Relaxed point defects in ScAsO4 (I41/amd)

Each is one defect in a periodic cell, named by the atoms that it adds and removes. Nearby atoms may have rearranged, and its site needn't be the most stable one. Unless it was free, the lattice is the bulk crystal's, which may come from another functional.

O in place of one As atom (As11O49Sc12, charge -2, atomic moments summing to 0.9 μB), loosely relaxed in r2SCAN:
72
Lattice="-6.7255 6.7255 0 -3.3627 3.3627 -9.1785 -10.0882 -3.3627 3.0595" pbc="T T T"
As -6.721 5.038 -8.398
Sc -10.085 8.42 -8.396
O -10.065 6.319 -8.001
O -6.844 3.762 -7.299
O -13.387 6.342 -7.262
O -6.684 6.282 -7.249
As -10.065 5.049 -6.884
Sc -6.742 1.676 -6.842
O -11.332 1.653 -6.474
O -8.831 1.701 -6.463
O -11.343 8.382 -6.459
O -8.818 8.388 -6.492
O -4.631 4.586 -5.842
O -15.556 5.039 -5.764
O -11.314 5.054 -5.756
O -18.063 5.039 -5.744
O -8.81 5.06 -5.749
Sc -13.443 4.938 -5.358
As -10.066 8.398 -5.352
As -10.096 1.683 -5.331
Sc -6.741 5.037 -5.32
O -13.401 3.016 -5.116
O -6.754 2.949 -4.925
O -13.45 7.157 -4.94
O -13.585 0.482 -4.77
O -10.059 0.407 -4.236
O -3.306 2.888 -4.188
O -10.042 2.964 -4.241
O -10.064 7.122 -4.241
O -14.467 1.4 -4.139
As -6.734 1.676 -3.807
Sc -10.079 5.041 -3.812
Sc -16.789 5.055 -3.825
O -5.433 5.075 -3.478
O -14.703 5.046 -3.414
O -12.164 5.075 -3.41
O -7.958 5.106 -3.376
O -7.973 1.679 -2.673
O -5.443 1.689 -2.708
O -12.119 1.702 -2.611
Sc -10.256 1.693 -2.292
Sc -3.341 1.707 -2.283
As -13.434 5.037 -2.304
As -6.649 5.097 -2.292
O -10.083 -0.428 -1.863
O -16.795 3.786 -1.884
O -10.055 3.823 -1.894
O -10.109 6.334 -1.865
O -6.688 -0.424 -1.174
O -13.492 3.786 -1.182
O -6.671 3.812 -1.186
Sc -13.259 1.664 -1.093
O -6.658 6.321 -1.107
Sc -6.713 1.691 -0.795
As -10.08 5.063 -0.756
As -10.073 -1.684 -0.737
O -2.127 1.645 -0.375
O -8.76 1.767 -0.351
O -11.306 1.749 -0.282
O -4.629 1.722 -0.336
O -11.335 -1.709 0.378
O -8.797 -1.673 0.356
O -11.344 5.009 0.365
O -8.819 5.073 0.369
As -10.008 1.746 0.77
Sc -13.458 5.017 0.775
O -13.441 0.404 1.195
O -6.709 0.426 1.171
O -13.447 2.98 1.217
O -10.011 0.443 1.819
As -13.446 1.685 2.276
Sc -10.072 -1.574 2.47

O in place of one As atom (As11O49Sc12, charge -4, atomic moments summing to 0.9 μB), loosely relaxed in r2SCAN:
72
Lattice="-6.7255 6.7255 0 -3.3627 3.3627 -9.1785 -10.0882 -3.3627 3.0595" pbc="T T T"
Sc -10.031 8.502 -8.474
As -6.628 5.039 -8.332
O -10.05 6.295 -8.035
O -6.929 3.74 -7.271
O -13.399 6.332 -7.306
O -6.937 6.316 -7.25
As -10.079 5.056 -6.903
Sc -13.435 8.397 -6.862
O -11.288 1.729 -6.495
O -11.353 8.375 -6.487
O -8.789 1.682 -6.449
O -8.782 8.271 -6.411
Sc -13.383 1.71 -6.067
O -18.026 4.978 -5.79
O -15.533 4.979 -5.771
O -11.33 5.1 -5.783
O -8.874 5.033 -5.719
Sc -13.427 4.967 -5.369
As -10.091 8.39 -5.371
As -10.068 1.679 -5.336
Sc -6.847 5.055 -5.298
O -13.129 0.181 -4.93
O -6.714 2.944 -4.915
O -13.427 7.16 -4.945
O -13.172 3.188 -4.85
O -10.035 0.389 -4.261
O -3.461 2.927 -4.266
O -14.84 1.673 -4.159
O -10.034 2.949 -4.228
O -10.135 7.13 -4.238
As -6.712 1.67 -3.8
Sc -16.823 5.031 -3.815
Sc -10.107 5.048 -3.823
O -5.446 5.032 -3.507
O -7.993 5.031 -3.414
O -14.719 5.082 -3.397
O -12.142 5.201 -3.365
O -14.924 1.679 -2.813
O -7.964 1.655 -2.682
O -5.437 1.663 -2.681
O -12.11 1.637 -2.601
Sc -10.249 1.661 -2.28
Sc -3.326 1.703 -2.261
As -13.437 5.054 -2.308
As -6.668 5.057 -2.338
O -10.063 -0.436 -1.894
O -16.778 3.773 -1.869
O -10.078 3.806 -1.887
O -10.066 6.32 -1.881
O -6.675 3.76 -1.251
O -6.707 6.325 -1.256
O -6.687 -0.42 -1.159
O -13.438 3.786 -1.202
Sc -13.272 1.66 -1.123
Sc -6.657 1.686 -0.769
As -10.092 5.059 -0.762
As -10.077 -1.679 -0.739
O -2.073 1.682 -0.375
O -11.301 1.707 -0.281
O -8.755 1.7 -0.331
O -4.54 1.672 -0.33
O -11.444 -1.667 0.201
O -8.751 -1.667 0.265
O -11.363 5.014 0.348
O -8.835 5.095 0.357
As -10.012 1.666 0.793
Sc -13.481 5.024 0.768
O -13.419 0.409 1.143
O -6.685 0.411 1.178
O -13.42 2.983 1.226
O -10.039 0.392 1.872
As -13.414 1.662 2.258

Sc in place of one O atom (As12O47Sc13, charge +1), loosely relaxed in r2SCAN:
72
Lattice="-6.7255 6.7255 0 -3.3627 3.3627 -9.1785 -10.0882 -3.3627 3.0595" pbc="T T T"
As -6.778 5.693 -8.533
Sc -9.902 8.089 -8.538
O -10.046 6.193 -7.981
Sc -5.118 3.582 -7.685
O -6.927 4.061 -7.387
O -13.338 6.3 -7.28
O -7.25 6.447 -6.978
As -10.066 4.925 -6.849
Sc -13.675 8.226 -6.814
O -8.906 8.546 -6.572
O -11.39 1.594 -6.455
O -8.914 1.637 -6.459
O -11.395 8.529 -6.541
O -18.006 4.978 -5.784
O -11.357 5.016 -5.771
O -15.508 5.136 -5.723
O -8.891 4.892 -5.642
As -3.385 1.732 -5.394
Sc -6.805 5.136 -5.394
As -10.158 1.665 -5.314
Sc -13.42 4.99 -5.322
O -13.302 2.947 -4.967
O -6.788 2.934 -5.048
O -13.496 7.136 -4.962
O -3.373 2.976 -4.264
O -10.11 7.162 -4.322
O -10.182 0.433 -4.175
O -10.126 2.931 -4.2
As -13.144 1.593 -3.916
As -6.768 1.71 -3.872
Sc -10.088 5.032 -3.813
Sc -16.818 5.07 -3.728
O -5.424 5.006 -3.463
O -14.716 5.026 -3.413
O -12.185 5.016 -3.402
O -7.959 5.134 -3.371
O -14.736 1.567 -3.037
O -5.474 1.686 -2.798
O -7.993 1.674 -2.718
O -12.179 1.925 -2.549
Sc -3.433 1.661 -2.338
As -13.46 5.006 -2.294
As -6.655 5.069 -2.303
Sc -10.084 1.727 -2.247
O -10.175 -0.373 -1.864
O -9.989 3.82 -1.855
O -10.151 6.318 -1.919
O -16.728 3.836 -1.793
O -6.687 -0.456 -1.177
O -6.686 3.738 -1.228
O -13.549 3.779 -1.136
O -6.563 6.258 -1.087
Sc -6.656 1.6 -0.82
As -10.096 5.095 -0.763
As -10.114 -1.613 -0.724
Sc -13.407 1.707 -0.744
O -4.625 1.668 -0.474
O -8.781 1.654 -0.354
O -11.311 1.77 -0.33
O -1.737 1.206 -0.16
O -11.384 -1.664 0.387
O -8.838 -1.556 0.379
O -11.338 4.975 0.38
O -8.802 5.142 0.37
As -10.038 1.694 0.761
Sc -13.485 4.998 0.756
O -13.331 0.402 1.131
O -6.719 0.336 1.184
O -13.435 2.909 1.18
O -10.157 0.456 1.892
Sc -10.055 -1.583 2.208
As -13.354 1.636 2.291

Sc in place of one O atom (As12O47Sc13, charge +3), loosely relaxed in r2SCAN:
72
Lattice="-6.7255 6.7255 0 -3.3627 3.3627 -9.1785 -10.0882 -3.3627 3.0595" pbc="T T T"
Sc -9.857 8.033 -8.512
As -6.905 5.202 -8.422
O -10.047 6.156 -8.002
Sc -5.003 3.491 -7.664
O -6.963 3.799 -7.391
O -13.328 6.299 -7.266
O -6.858 6.36 -7.231
As -10.061 4.913 -6.84
Sc -13.708 8.223 -6.817
O -8.836 8.419 -6.566
O -11.325 8.525 -6.561
O -11.419 1.622 -6.468
O -8.936 1.609 -6.47
O -17.985 4.97 -5.786
O -11.323 5.002 -5.739
O -8.813 5.01 -5.707
O -15.492 5.081 -5.741
As -3.326 1.716 -5.394
As -10.176 1.683 -5.33
Sc -13.4 5.018 -5.312
Sc -6.744 5.115 -5.256
O -13.334 2.945 -4.981
O -6.769 2.959 -5.01
O -13.476 7.158 -4.965
O -3.333 2.986 -4.288
O -10.122 7.174 -4.296
O -10.227 0.448 -4.186
O -10.096 2.953 -4.227
As -13.149 1.618 -3.915
As -6.756 1.713 -3.858
Sc -16.76 5.112 -3.801
Sc -10.081 5.052 -3.808
O -12.174 5.032 -3.396
O -14.7 5.07 -3.423
O -5.449 5.101 -3.391
O -7.963 5.194 -3.351
O -14.775 1.475 -3.055
O -5.481 1.703 -2.761
O -7.998 1.667 -2.717
O -12.203 1.962 -2.553
Sc -3.426 1.691 -2.415
Sc -10.09 1.736 -2.262
As -13.452 5.027 -2.293
As -6.7 5.141 -2.233
O -10.175 -0.378 -1.871
O -16.813 3.833 -1.896
O -9.983 3.839 -1.887
O -10.15 6.37 -1.85
O -6.682 -0.443 -1.161
O -13.586 3.784 -1.156
O -6.694 3.775 -1.217
O -6.697 6.32 -0.973
As -10.14 -1.645 -0.764
Sc -6.766 1.609 -0.838
As -10.115 5.081 -0.764
Sc -13.393 1.729 -0.72
O -4.63 1.83 -0.491
O -8.802 1.689 -0.374
O -11.319 1.777 -0.334
O -2.026 1.531 -0.02
O -11.384 -1.703 0.396
O -8.875 -1.633 0.361
O -11.361 4.928 0.366
O -8.825 5.154 0.379
Sc -13.5 4.996 0.736
As -10.047 1.718 0.754
O -6.691 0.329 1.183
O -13.299 0.38 1.179
O -13.444 2.914 1.166
O -10.103 0.461 1.869
Sc -10.053 -1.526 2.185
As -13.347 1.658 2.28

Sc in place of one O atom (As12O47Sc13, charge +5), loosely relaxed in r2SCAN:
72
Lattice="-6.7255 6.7255 0 -3.3627 3.3627 -9.1785 -10.0882 -3.3627 3.0595" pbc="T T T"
Sc -9.858 7.986 -8.503
As -6.88 5.2 -8.428
O -10.029 6.135 -7.99
Sc -4.869 3.546 -7.792
O -6.824 3.784 -7.404
O -13.338 6.329 -7.302
O -6.865 6.364 -7.247
As -10.062 4.899 -6.829
Sc -13.681 8.296 -6.83
O -8.863 8.484 -6.576
O -11.328 8.598 -6.586
O -11.443 1.621 -6.421
O -8.944 1.694 -6.419
O -17.996 5.026 -5.794
O -15.485 5.089 -5.769
O -8.807 4.945 -5.703
O -11.327 4.976 -5.743
As -3.352 1.71 -5.401
Sc -13.398 5.144 -5.421
As -10.199 1.696 -5.275
Sc -6.79 5.103 -5.225
O -13.43 7.216 -5.014
O -13.37 2.95 -4.887
O -6.747 3 -4.948
O -10.1 7.139 -4.337
O -10.132 0.435 -4.185
O -3.432 2.904 -4.211
O -10.184 2.953 -4.157
As -6.74 1.721 -3.845
Sc -16.809 5.131 -3.819
Sc -10.05 5.052 -3.796
O -12.173 5.131 -3.47
O -14.719 5.264 -3.518
As -13.403 2.437 -3.305
O -5.427 5.141 -3.348
O -7.949 5.227 -3.319
O -14.799 1.465 -3.085
O -12.22 1.463 -2.667
O -7.979 1.619 -2.701
O -5.492 1.587 -2.717
Sc -3.421 1.621 -2.397
As -13.471 5.204 -2.421
Sc -10.066 1.688 -2.269
As -6.688 5.162 -2.197
O -10.128 -0.401 -1.866
O -13.597 3.501 -1.878
O -16.777 3.817 -1.939
O -10.055 3.805 -1.869
O -10.159 6.33 -1.857
O -6.682 3.77 -1.216
O -6.707 -0.605 -1.043
O -6.724 6.333 -0.9
Sc -6.757 1.608 -0.82
As -16.833 5.043 -0.787
As -10.138 5.055 -0.751
Sc -13.374 1.495 -0.562
O -4.625 1.761 -0.475
O -8.793 1.677 -0.381
O -11.324 1.737 -0.346
O -1.998 1.586 -0.059
O -8.829 -1.753 0.336
O -11.355 -1.707 0.373
O -11.391 4.913 0.379
O -8.835 5.168 0.376
As -10.04 1.723 0.74
Sc -6.758 -1.694 0.916
O -13.417 2.916 1.113
O -6.702 0.334 1.176
O -13.324 0.358 1.227
O -10.069 0.473 1.878
Sc -10.035 -1.527 2.099
As -13.355 1.688 2.285

Sc in place of one O atom (As12O47Sc13, charge -1), loosely relaxed in r2SCAN:
72
Lattice="-6.7255 6.7255 0 -3.3627 3.3627 -9.1785 -10.0882 -3.3627 3.0595" pbc="T T T"
Sc -9.864 8.139 -8.527
As -6.809 5.7 -8.447
O -10.136 6.196 -7.955
Sc -4.973 3.655 -7.892
O -6.841 4.093 -7.386
O -13.304 6.307 -7.278
As -10.124 4.885 -6.891
O -7.411 6.426 -6.904
Sc -13.609 8.259 -6.84
O -11.393 8.568 -6.56
O -8.88 1.605 -6.478
O -11.338 1.691 -6.51
O -8.884 8.61 -6.526
O -13.375 -0.034 -5.857
O -11.387 4.933 -5.773
O -15.443 5.171 -5.834
O -8.944 4.729 -5.705
O -17.936 4.953 -5.747
As -3.4 1.739 -5.392
Sc -6.887 5.042 -5.383
As -10.135 1.623 -5.334
Sc -13.43 4.909 -5.327
O -6.797 2.877 -5.095
O -13.478 2.835 -5.02
O -13.447 7.11 -4.944
O -10.122 7.102 -4.407
O -10.026 0.387 -4.196
O -10.156 2.876 -4.191
O -3.304 2.928 -4.211
As -12.799 1.607 -3.897
As -6.731 1.699 -3.874
Sc -10.056 4.989 -3.849
O -5.459 4.853 -3.674
Sc -16.849 5.034 -3.732
O -14.738 4.998 -3.451
O -7.981 5.003 -3.499
O -12.213 4.927 -3.413
O -14.423 1.3 -3.13
O -5.442 1.716 -2.791
O -7.964 1.738 -2.722
O -12.131 2.175 -2.399
As -6.62 5.332 -2.411
As -13.492 5.016 -2.308
Sc -3.363 1.638 -2.224
Sc -10.072 1.741 -2.217
O -10.242 6.272 -1.966
O -10.14 -0.381 -1.87
O -16.658 3.81 -1.808
O -9.949 3.803 -1.849
O -6.709 -0.402 -1.244
O -6.652 3.946 -1.247
O -13.667 3.822 -1.121
Sc -6.665 1.742 -0.859
Sc -13.487 1.685 -0.812
As -10.141 5.079 -0.778
As -10.078 -1.638 -0.746
O -2.043 1.282 -0.454
O -8.788 1.679 -0.371
O -4.671 1.763 -0.422
O -11.327 1.732 -0.269
O -11.366 -1.728 0.327
O -11.398 4.955 0.346
O -8.854 -1.562 0.409
O -8.9 5.142 0.391
As -10.027 1.694 0.776
Sc -13.506 5.007 0.752
O -6.745 0.341 1.098
O -13.335 0.379 1.141
O -13.566 2.889 1.15
O -10.086 0.436 1.886
Sc -10.129 -1.645 2.232
As -13.35 1.634 2.265

Sc in place of one O atom (As12O47Sc13, charge -3), loosely relaxed in r2SCAN:
72
Lattice="-6.7255 6.7255 0 -3.3627 3.3627 -9.1785 -10.0882 -3.3627 3.0595" pbc="T T T"
As -6.841 5.639 -8.411
Sc -9.899 8.212 -8.382
Sc -4.946 3.768 -8.064
O -10.149 6.19 -7.959
O -6.855 3.984 -7.441
O -13.198 6.404 -7.345
O -4.695 2.146 -6.96
As -10.098 4.905 -6.866
O -7.371 6.358 -6.883
Sc -13.467 8.392 -6.943
O -8.818 1.589 -6.451
O -11.303 1.762 -6.496
O -8.961 8.464 -6.42
O -15.348 5.155 -5.98
O -20.03 6.69 -6.02
O -8.891 4.705 -5.715
O -17.888 4.866 -5.676
O -11.315 5.065 -5.687
Sc -6.768 4.984 -5.351
As -10.089 1.646 -5.343
Sc -13.402 4.914 -5.307
As -10.323 8.16 -5.258
O -6.697 2.857 -5.103
O -13.473 2.758 -5.026
O -13.425 7.08 -4.96
O -3.322 2.887 -4.264
O -10.179 0.377 -4.234
O -10.138 2.875 -4.188
O -9.507 7.08 -3.981
As -6.677 1.666 -3.896
As -13.047 1.514 -3.767
Sc -10.001 5.059 -3.816
Sc -17.029 5.011 -3.651
O -5.477 4.851 -3.572
O -7.967 4.783 -3.48
O -14.808 4.947 -3.466
O -12.28 4.879 -3.429
O -14.684 1.575 -2.991
O -7.955 1.718 -2.784
O -5.432 1.698 -2.763
O -12.142 2.058 -2.416
As -6.708 5.296 -2.357
Sc -3.236 1.604 -2.306
Sc -10.066 1.741 -2.265
As -13.558 4.973 -2.313
O -10.545 6.278 -1.951
O -10.012 -0.367 -1.918
O -10.065 3.797 -1.901
O -16.775 3.809 -1.736
O -6.78 -0.432 -1.25
O -6.648 3.949 -1.169
O -13.634 3.773 -1.123
Sc -6.668 1.781 -0.865
Sc -13.54 1.542 -0.781
As -10.276 5.076 -0.832
As -10.063 -1.577 -0.744
O -2.005 1.226 -0.684
O -8.792 1.706 -0.431
O -4.713 1.785 -0.36
O -11.33 1.741 -0.219
O -8.943 5.237 0.162
O -8.815 -1.652 0.392
O -11.261 -1.249 0.36
O -11.443 4.893 0.376
As -9.986 1.752 0.774
Sc -13.497 4.994 0.765
O -6.777 0.341 1.133
O -13.399 0.379 1.162
O -13.651 2.906 1.201
O -9.862 0.521 1.921
Sc -10.063 -1.596 2.193
As -13.364 1.64 2.275

Sc in place of one O atom (As12O47Sc13, charge +2, atomic moments summing to 0.8 μB), loosely relaxed in r2SCAN:
72
Lattice="-6.7255 6.7255 0 -3.3627 3.3627 -9.1785 -10.0882 -3.3627 3.0595" pbc="T T T"
Sc -9.832 8.073 -8.518
As -6.949 5.209 -8.431
O -10.142 6.166 -8.007
Sc -4.899 3.529 -7.868
O -6.936 3.793 -7.441
O -13.3 6.303 -7.251
O -6.882 6.357 -7.226
As -10.089 4.916 -6.866
Sc -13.641 8.251 -6.843
O -11.324 8.588 -6.578
O -8.89 1.559 -6.463
O -11.351 1.706 -6.508
O -8.823 8.372 -6.547
O -17.946 4.919 -5.779
O -8.824 5.006 -5.756
O -15.47 5.096 -5.764
O -11.326 4.966 -5.729
As -3.34 1.727 -5.408
As -10.141 1.672 -5.337
Sc -13.394 4.983 -5.308
Sc -6.717 5.054 -5.335
O -6.79 2.922 -5.062
O -13.326 2.879 -4.988
O -13.435 7.137 -4.958
O -3.273 2.99 -4.295
O -10.158 7.181 -4.306
O -10.236 0.436 -4.188
O -10.076 2.936 -4.226
As -6.749 1.71 -3.876
As -13.074 1.593 -3.846
Sc -10.061 5.042 -3.837
Sc -16.773 5.091 -3.797
O -5.425 4.91 -3.55
O -7.96 5.043 -3.459
O -12.18 5.004 -3.384
O -14.706 5.056 -3.434
O -14.762 1.479 -3.141
O -5.479 1.75 -2.772
O -7.996 1.677 -2.734
O -12.193 2.086 -2.478
Sc -3.415 1.693 -2.393
As -13.466 5.029 -2.289
As -6.657 5.213 -2.346
Sc -10.095 1.735 -2.248
O -16.798 3.795 -1.881
O -9.986 3.828 -1.901
O -10.141 6.359 -1.853
O -10.18 -0.402 -1.85
O -6.698 -0.417 -1.186
O -6.691 3.881 -1.232
O -13.643 3.806 -1.135
Sc -6.782 1.661 -0.858
As -10.142 -1.683 -0.753
As -10.149 5.059 -0.775
Sc -13.406 1.734 -0.721
O -4.698 1.863 -0.486
O -8.815 1.678 -0.39
O -11.322 1.787 -0.294
O -2.129 1.646 -0.122
O -6.777 6.634 -0.036
O -11.408 4.908 0.341
O -11.378 -1.776 0.415
O -8.885 -1.677 0.383
O -8.904 5.091 0.4
Sc -13.504 5.006 0.746
As -10.036 1.723 0.772
O -6.685 0.338 1.151
O -13.289 0.383 1.154
O -13.529 2.903 1.167
O -10.079 0.469 1.884
Sc -10.032 -1.538 2.235
As -13.334 1.646 2.271

Sc in place of one O atom (As12O47Sc13, charge +4, atomic moments summing to 0.7 μB), loosely relaxed in r2SCAN:
72
Lattice="-6.7255 6.7255 0 -3.3627 3.3627 -9.1785 -10.0882 -3.3627 3.0595" pbc="T T T"
Sc -9.842 7.971 -8.505
As -6.896 5.203 -8.423
O -10.034 6.121 -7.983
Sc -4.968 3.454 -7.85
O -6.888 3.767 -7.426
O -13.315 6.324 -7.257
O -6.849 6.333 -7.206
As -10.071 4.875 -6.829
Sc -13.703 8.257 -6.816
O -8.871 8.511 -6.589
O -11.349 8.565 -6.588
O -8.941 1.612 -6.472
O -11.444 1.594 -6.44
O -17.975 4.927 -5.769
O -11.33 4.986 -5.73
O -8.816 4.97 -5.702
O -15.484 5.084 -5.727
As -3.359 1.748 -5.406
As -10.177 1.674 -5.327
Sc -13.4 5.096 -5.324
Sc -6.796 5.113 -5.223
O -13.353 2.933 -5.018
O -6.772 2.983 -4.989
O -13.466 7.185 -4.963
O -3.358 3.004 -4.281
O -10.125 7.187 -4.328
O -10.215 0.442 -4.182
O -10.11 2.945 -4.222
As -6.74 1.733 -3.848
As -13.17 1.786 -3.811
Sc -16.77 5.111 -3.798
Sc -10.096 5.052 -3.809
O -12.193 5.003 -3.406
O -14.703 5.054 -3.426
O -5.462 5.132 -3.373
O -7.973 5.22 -3.332
O -14.726 1.416 -3.13
O -5.47 1.702 -2.751
O -7.978 1.66 -2.707
O -12.167 1.978 -2.505
Sc -3.421 1.681 -2.419
Sc -10.026 1.725 -2.257
As -13.462 5.02 -2.288
As -6.71 5.158 -2.208
O -10.169 -0.375 -1.879
O -16.84 3.832 -1.911
O -10 3.824 -1.905
O -10.172 6.358 -1.862
O -6.678 -0.458 -1.154
O -13.584 3.752 -1.173
O -6.693 3.774 -1.221
O -6.722 6.331 -0.918
As -10.143 -1.646 -0.782
Sc -6.754 1.593 -0.832
As -10.143 5.061 -0.784
Sc -13.394 1.709 -0.628
O -4.628 1.82 -0.482
O -8.79 1.696 -0.367
O -11.314 1.782 -0.317
O -2.023 1.574 -0.059
O -8.869 -1.645 0.337
O -8.829 5.111 0.337
O -11.381 -1.696 0.383
O -11.368 4.917 0.367
Sc -13.496 4.978 0.739
As -10.035 1.74 0.763
O -6.699 0.301 1.189
O -13.292 0.377 1.188
O -13.46 2.908 1.195
O -10.086 0.486 1.882
Sc -10.039 -1.505 2.113
As -13.34 1.646 2.301

Sc in place of one O atom (As12O47Sc13, charge -2, atomic moments summing to 0.8 μB), loosely relaxed in r2SCAN:
72
Lattice="-6.7255 6.7255 0 -3.3627 3.3627 -9.1785 -10.0882 -3.3627 3.0595" pbc="T T T"
As -6.835 5.678 -8.45
Sc -9.906 8.172 -8.449
Sc -4.965 3.721 -7.957
O -10.123 6.179 -7.969
O -6.864 4.029 -7.435
O -13.273 6.356 -7.319
As -10.099 4.893 -6.874
O -7.401 6.377 -6.89
Sc -13.547 8.333 -6.905
O -11.42 8.729 -6.812
O -8.85 1.584 -6.457
O -11.325 1.704 -6.496
O -8.947 8.518 -6.468
O -13.37 -0.038 -5.958
O -15.417 5.166 -5.869
O -8.911 4.685 -5.706
O -17.936 4.92 -5.709
O -11.34 5.056 -5.728
Sc -6.81 5.007 -5.379
As -10.114 1.626 -5.335
Sc -13.413 4.932 -5.317
As -10.254 8.338 -5.32
O -6.753 2.872 -5.109
O -13.436 2.83 -5.019
O -13.395 7.108 -4.973
O -10.127 0.377 -4.204
O -10.173 2.868 -4.189
O -3.262 2.944 -4.246
O -9.744 7.088 -4.147
As -6.7 1.688 -3.896
As -12.94 1.579 -3.825
Sc -10.026 5.018 -3.83
Sc -16.951 5.011 -3.693
O -5.454 4.833 -3.625
O -7.963 4.895 -3.49
O -14.771 4.992 -3.454
O -12.24 4.923 -3.415
O -14.621 1.474 -3.103
O -7.962 1.714 -2.771
O -5.43 1.717 -2.792
O -12.158 2.136 -2.396
As -6.648 5.306 -2.386
Sc -3.298 1.617 -2.27
As -13.522 5.004 -2.308
Sc -10.081 1.728 -2.243
O -10.349 6.268 -1.955
O -10.088 -0.384 -1.885
O -10.012 3.787 -1.878
O -16.699 3.796 -1.776
O -6.733 -0.409 -1.244
O -6.652 3.94 -1.209
O -13.66 3.807 -1.118
Sc -6.663 1.759 -0.868
Sc -13.503 1.63 -0.768
As -10.203 5.063 -0.806
As -10.061 -1.626 -0.744
O -2.039 1.301 -0.532
O -8.784 1.696 -0.409
O -4.689 1.75 -0.415
O -11.318 1.713 -0.255
O -8.922 5.182 0.278
O -11.305 -1.554 0.366
O -8.825 -1.593 0.401
O -11.427 4.917 0.353
As -9.999 1.721 0.769
Sc -13.502 4.996 0.762
O -6.777 0.331 1.129
O -13.356 0.379 1.157
O -13.599 2.886 1.177
O -9.971 0.482 1.905
Sc -10.093 -1.618 2.219
As -13.365 1.628 2.287

Sc in place of one As atom (As11O48Sc13, charge -2), loosely relaxed in r2SCAN:
72
Lattice="-6.7255 6.7255 0 -3.3627 3.3627 -9.1785 -10.0882 -3.3627 3.0595" pbc="T T T"
Sc -10.099 8.472 -8.472
As -6.728 5.055 -8.402
O -10.094 6.304 -7.992
O -6.692 3.783 -7.297
O -13.368 6.342 -7.259
O -6.706 6.318 -7.287
Sc -6.707 1.69 -6.86
As -10.07 5.037 -6.889
O -11.309 1.682 -6.501
O -8.805 1.679 -6.462
O -11.338 8.437 -6.471
O -8.808 8.42 -6.474
O -18.072 5 -5.782
O -11.319 5.034 -5.751
O -8.807 5.007 -5.781
O -15.55 5.076 -5.791
Sc -13.436 4.967 -5.412
As -10.072 8.397 -5.359
As -10.079 1.667 -5.348
Sc -6.652 5.031 -5.292
O -13.414 0.312 -5.177
O -13.468 3.039 -5.166
O -6.726 2.915 -4.952
O -13.427 7.129 -4.933
O -10.077 7.12 -4.251
O -10.094 0.398 -4.24
O -10.108 2.928 -4.228
O -3.352 2.902 -4.204
Sc -13.451 1.671 -3.823
As -6.718 1.662 -3.819
Sc -16.813 5.041 -3.824
Sc -10.1 5.023 -3.847
O -14.73 5.023 -3.41
O -12.195 5.026 -3.414
O -8.029 4.967 -3.442
O -5.487 4.947 -3.328
O -7.98 1.676 -2.707
O -5.454 1.686 -2.691
O -14.811 1.712 -2.472
O -12.085 1.658 -2.476
Sc -3.355 1.696 -2.291
As -13.463 5.043 -2.301
As -6.792 4.985 -2.296
Sc -10.157 1.692 -2.232
O -10.057 -0.42 -1.858
O -16.858 3.784 -1.86
O -10.094 3.817 -1.895
O -10.112 6.325 -1.886
O -6.835 6.29 -1.263
O -6.727 -0.407 -1.19
O -13.448 3.817 -1.144
O -6.79 3.753 -1.145
Sc -13.452 1.682 -0.836
Sc -6.732 1.684 -0.766
As -10.111 5.065 -0.762
As -10.092 -1.682 -0.739
O -2.137 1.693 -0.381
O -8.801 1.756 -0.387
O -4.642 1.687 -0.331
O -11.338 1.782 -0.26
O -11.361 -1.661 0.367
O -8.818 -1.708 0.36
O -8.858 5.036 0.363
O -11.366 5.06 0.369
As -10.03 1.745 0.769
Sc -13.465 5.038 0.767
O -13.436 0.412 1.165
O -6.74 0.415 1.155
O -13.482 2.956 1.174
O -9.994 0.437 1.798
As -13.452 1.681 2.272
Sc -10.086 -1.681 2.372

Sc in place of one As atom (As11O48Sc13, charge -1, atomic moments summing to 0.8 μB), loosely relaxed in r2SCAN:
72
Lattice="-6.7255 6.7255 0 -3.3627 3.3627 -9.1785 -10.0882 -3.3627 3.0595" pbc="T T T"
Sc -10.103 8.427 -8.474
As -6.726 5.055 -8.397
O -10.095 6.296 -7.991
O -6.693 3.787 -7.287
O -13.371 6.342 -7.263
O -6.706 6.317 -7.28
Sc -6.711 1.696 -6.866
As -10.079 5.028 -6.888
O -11.33 1.684 -6.482
O -8.815 1.682 -6.463
O -11.338 8.438 -6.482
O -8.813 8.421 -6.479
O -18.075 5.005 -5.777
O -8.82 5.004 -5.775
O -15.548 5.075 -5.786
O -11.33 5.026 -5.75
Sc -13.44 5.035 -5.415
As -10.076 8.396 -5.364
As -10.081 1.67 -5.342
Sc -6.7 5.034 -5.291
O -13.413 0.311 -5.173
O -13.473 3.048 -5.163
O -6.719 2.926 -4.953
O -13.424 7.145 -4.938
O -10.095 0.403 -4.23
O -10.112 2.925 -4.215
O -3.355 2.916 -4.221
O -10.082 7.127 -4.249
Sc -13.442 1.669 -3.823
As -6.705 1.675 -3.819
Sc -16.818 5.041 -3.824
Sc -10.103 5.027 -3.842
O -14.728 5.025 -3.421
O -12.201 5.025 -3.424
O -8.029 4.969 -3.439
O -5.489 4.956 -3.339
O -7.967 1.679 -2.706
O -5.447 1.69 -2.69
O -14.812 1.713 -2.481
O -12.074 1.653 -2.473
Sc -3.354 1.691 -2.291
As -13.464 5.042 -2.306
As -6.788 4.985 -2.296
Sc -10.09 1.692 -2.23
O -10.058 -0.417 -1.864
O -16.854 3.782 -1.866
O -10.101 3.81 -1.892
O -10.11 6.322 -1.888
O -6.828 6.286 -1.256
O -6.728 -0.418 -1.187
O -13.449 3.797 -1.163
O -6.782 3.751 -1.146
Sc -13.459 1.676 -0.785
Sc -6.721 1.677 -0.763
As -10.112 5.063 -0.763
As -10.092 -1.681 -0.748
O -8.799 1.749 -0.384
O -2.12 1.693 -0.365
O -4.631 1.685 -0.333
O -11.336 1.771 -0.269
O -11.359 -1.659 0.362
O -8.82 -1.711 0.357
O -8.856 5.041 0.36
O -11.366 5.056 0.369
As -10.032 1.739 0.769
Sc -13.461 5.038 0.767
O -13.433 0.413 1.169
O -6.745 0.409 1.156
O -13.485 2.954 1.176
O -10.006 0.437 1.81
Sc -10.089 -1.692 2.317
As -13.453 1.681 2.28
